Relaxed crystal structures

Cs2SnTe4 (C2), relaxed in r2SCAN+rVV10:
{"group": "C2", "cell": {"a": 12.444, "b": 9.382, "c": 5.816, "beta": 101.61}, "sites": [["Sn", "2a", 0, 0, 0], ["Cs", "4c", 0.1362, 0.599, 0.3696], ["Te", "4c", 0.0756, 0.2012, 0.3624], ["Te", "4c", 0.1744, 0.8571, 0.9064]]}

Rb2SnTe4 (Pnma), relaxed in r2SCAN+rVV10:
{"group": "Pnma", "cell": {"a": 12.312, "b": 11.785, "c": 7.539}, "sites": [["Rb", "8d", 0.1448, 0.0515, 0.1119], ["Sn", "4c", 0.4446, 0.25, 0.0114], ["Te", "4c", 0.2692, 0.25, 0.7827], ["Te", "4c", 0.3868, 0.25, 0.3617], ["Te", "8d", 0.0766, 0.0668, 0.5965]]}

Tl2GeTe4 (Pnma), relaxed in r2SCAN+rVV10:
{"group": "Pnma", "cell": {"a": 11.55, "b": 11.385, "c": 7.108}, "sites": [["Tl", "8d", 0.1353, 0.0589, 0.0963], ["Ge", "4c", 0.4603, 0.25, 0.0178], ["Te", "4c", 0.2753, 0.25, 0.809], ["Te", "4c", 0.4031, 0.25, 0.3674], ["Te", "8d", 0.0867, 0.0686, 0.5913]]}

K2GeTe4 (Pnma), relaxed in r2SCAN:
{"group": "Pnma", "cell": {"a": 12.287, "b": 11.422, "c": 7.309}, "sites": [["K", "8d", 0.1469, 0.0476, 0.11], ["Ge", "4c", 0.4495, 0.25, 0.0151], ["Te", "4c", 0.2816, 0.25, 0.8002], ["Te", "4c", 0.3997, 0.25, 0.3565], ["Te", "8d", 0.074, 0.073, 0.5933]]}

Cs2PbTe4 (Pnma), relaxed in r2SCAN+rVV10:
{"group": "Pnma", "cell": {"a": 12.781, "b": 12.091, "c": 7.637}, "sites": [["Cs", "8d", 0.1445, 0.0547, 0.1058], ["Pb", "4c", 0.442, 0.25, 0.0275], ["Te", "4c", 0.2737, 0.25, 0.753], ["Te", "4c", 0.3664, 0.25, 0.413], ["Te", "8d", 0.0747, 0.0639, 0.5939]]}

Tl2SiTe4 (Pnma), relaxed in r2SCAN+rVV10:
{"group": "Pnma", "cell": {"a": 11.604, "b": 11.235, "c": 7.152}, "sites": [["Tl", "8d", 0.1364, 0.0538, 0.0984], ["Si", "4c", 0.457, 0.25, 0.0167], ["Te", "4c", 0.2762, 0.25, 0.8257], ["Te", "4c", 0.4105, 0.25, 0.3545], ["Te", "8d", 0.0832, 0.0739, 0.5865]]}

Tl2SiTe4 (P21/c), relaxed in r2SCAN+rVV10:
{"group": "P2_1/c", "cell": {"a": 12.499, "b": 8.428, "c": 9.318, "beta": 104.28}, "sites": [["Tl", "4e", 0.049, 0.0348, 0.2092], ["Tl", "4e", 0.3323, 0.067, 0.6711], ["Si", "4e", 0.2591, 0.6241, 0.5319], ["Te", "4e", 0.1186, 0.6728, 0.0383], ["Te", "4e", 0.1947, 0.1415, 0.926], ["Te", "4e", 0.3495, 0.513, 0.7858], ["Te", "4e", 0.4285, 0.7207, 0.4489]]}

Rb2SnTe4 (P21/c), relaxed in r2SCAN+rVV10:
{"group": "P2_1/c", "cell": {"a": 13.223, "b": 8.995, "c": 10.018, "beta": 104.87}, "sites": [["Rb", "4e", 0.0476, 0.0627, 0.2147], ["Rb", "4e", 0.3491, 0.077, 0.6869], ["Sn", "4e", 0.2572, 0.6306, 0.537], ["Te", "4e", 0.1153, 0.658, 0.0378], ["Te", "4e", 0.1993, 0.1482, 0.9487], ["Te", "4e", 0.358, 0.5257, 0.8025], ["Te", "4e", 0.4352, 0.7253, 0.4531]]}

Rb2SnTe4 (Pnma), relaxed in r2SCAN:
{"group": "Pnma", "cell": {"a": 12.541, "b": 11.894, "c": 7.666}, "sites": [["Rb", "8d", 0.1467, 0.0501, 0.1128], ["Sn", "4c", 0.4416, 0.25, 0.0094], ["Te", "4c", 0.2699, 0.25, 0.7852], ["Te", "4c", 0.389, 0.25, 0.3545], ["Te", "8d", 0.0731, 0.0682, 0.594]]}

Rb2SnTe4 (P21/m), relaxed in r2SCAN+rVV10:
{"group": "P2_1/m", "cell": {"a": 7.095, "b": 11.903, "c": 7.603, "beta": 115.61}, "sites": [["Rb", "4f", 0.2749, 0.0347, 0.1975], ["Sn", "2e", 0.8969, 0.25, 0.4256], ["Te", "2e", 0.579, 0.25, 0.5328], ["Te", "2e", 0.7943, 0.25, 0.0341], ["Te", "4f", 0.1559, 0.0673, 0.6347]]}

Rb2SnTe4 (C2/m), relaxed in r2SCAN+rVV10:
{"group": "C2/m", "cell": {"a": 14.17, "b": 8.174, "c": 11.948, "beta": 120.71}, "sites": [["Rb", "4i", 0.6054, 0, 0.427], ["Rb", "4i", 0.7846, 0, 0.1621], ["Sn", "4i", 0.1241, 0, 0.2378], ["Te", "4i", 0.0991, 0, 0.4486], ["Te", "4i", 0.3047, 0, 0.2172], ["Te", "8j", 0.9891, 0.2677, 0.1078]]}

Rb2SnTe4 (P21/c), relaxed in r2SCAN+rVV10:
{"group": "P2_1/c", "cell": {"a": 11.897, "b": 8.137, "c": 14.274, "beta": 120.41}, "sites": [["Rb", "4e", 0.4283, 0.4789, 0.1055], ["Rb", "4e", 0.1613, 0.5395, 0.2885], ["Sn", "4e", 0.2375, -0.0272, 0.1254], ["Te", "4e", 0.449, 0.9599, 0.1004], ["Te", "4e", 0.2171, 0.0142, 0.3038], ["Te", "4e", 0.1244, 0.2333, 0.9803], ["Te", "4e", 0.0913, 0.7002, 0.0035]]}
